Relaxed crystal structures

Y2Nb3Si4 (P21/c), relaxed in r2SCAN:
{"group": "P2_1/c", "cell": {"a": 7.044, "b": 7.058, "c": 6.895, "beta": 108.76}, "sites": [["Y", "4e", 0.3115, 0.3298, 0.9341], ["Nb", "2a", 0, 0, 0], ["Nb", "4e", 0.243, 0.6769, 0.2523], ["Si", "4e", 0.4164, 0.9631, 0.131], ["Si", "4e", 1.0053, 0.3753, 0.1273]]}

YZr3Si4 (Pmma), relaxed in r2SCAN:
{"group": "Pmma", "cell": {"a": 3.785, "b": 7.776, "c": 10.084}, "sites": [["Y", "2e", 0.25, 0, 0.1445], ["Zr", "2f", 0.25, 0.5, 0.1474], ["Zr", "4k", 0.25, 0.2545, 0.6406], ["Si", "2e", 0.25, 0, 0.424], ["Si", "2f", 0.25, 0.5, 0.4216], ["Si", "4k", 0.25, 0.2628, 0.9219]]}

Y3Zr7Si8 (P1), relaxed in r2SCAN:
{"group": "P1", "cell": {"a": 7.264, "b": 7.282, "c": 7.07, "alpha": 89.81, "beta": 107.83, "gamma": 89.77}, "sites": [["Zr", "1a", 0.305, 0.327, 0.925], ["Y", "1a", 0.7022, 0.8334, 0.5852], ["Y", "1a", 0.6993, 0.6787, 0.0819], ["Y", "1a", 0.3182, 0.1799, 0.4352], ["Zr", "1a", 0.0099, 0.0078, 0.0079], ["Zr", "1a", 0.0115, 0.5038, 0.5096], ["Zr", "1a", 0.26, 0.6861, 0.2582], ["Zr", "1a", 0.7594, 0.1897, 0.2553], ["Zr", "1a", 0.7613, 0.3261, 0.7596], ["Zr", "1a", 0.2571, 0.8263, 0.7604], ["Si", "1a", 0.4236, 0.9816, 0.1329], ["Si", "1a", 0.5898, 0.4753, 0.3806], ["Si", "1a", 0.5844, 0.0427, 0.879], ["Si", "1a", 0.4257, 0.5337, 0.6449], ["Si", "1a", 0.021, 0.3838, 0.1335], ["Si", "1a", 1.0025, 0.8852, 0.3825], ["Si", "1a", 1.0042, 0.6249, 0.8821], ["Si", "1a", 0.0194, 0.1302, 0.6369]]}

Y3Zr7Si8 (P-62m), relaxed in r2SCAN:
{"group": "P-62m", "cell": {"a": 8.423, "c": 5.797}, "sites": [["Y", "3f", 0.2594, 0, 0], ["Zr", "3g", 0.7182, 0, 0.5], ["Zr", "4h", "1/3", "2/3", 0.2536], ["Si", "3f", 0.6017, 0, 0], ["Si", "3g", 0.3891, 0, 0.5], ["Si", "2e", 0, 0, 0.2959]]}
